Relaxed crystal structures

ZrTiCo (Imma), relaxed in PBEsol:
{"group": "Imma", "cell": {"a": 5.236, "b": 5.376, "c": 6.666}, "sites": [["Zr", "4e", 0, 0.25, 0.6115], ["Ti", "4a", 0, 0, 0], ["Co", "4c", 0.25, 0.25, 0.25]]}
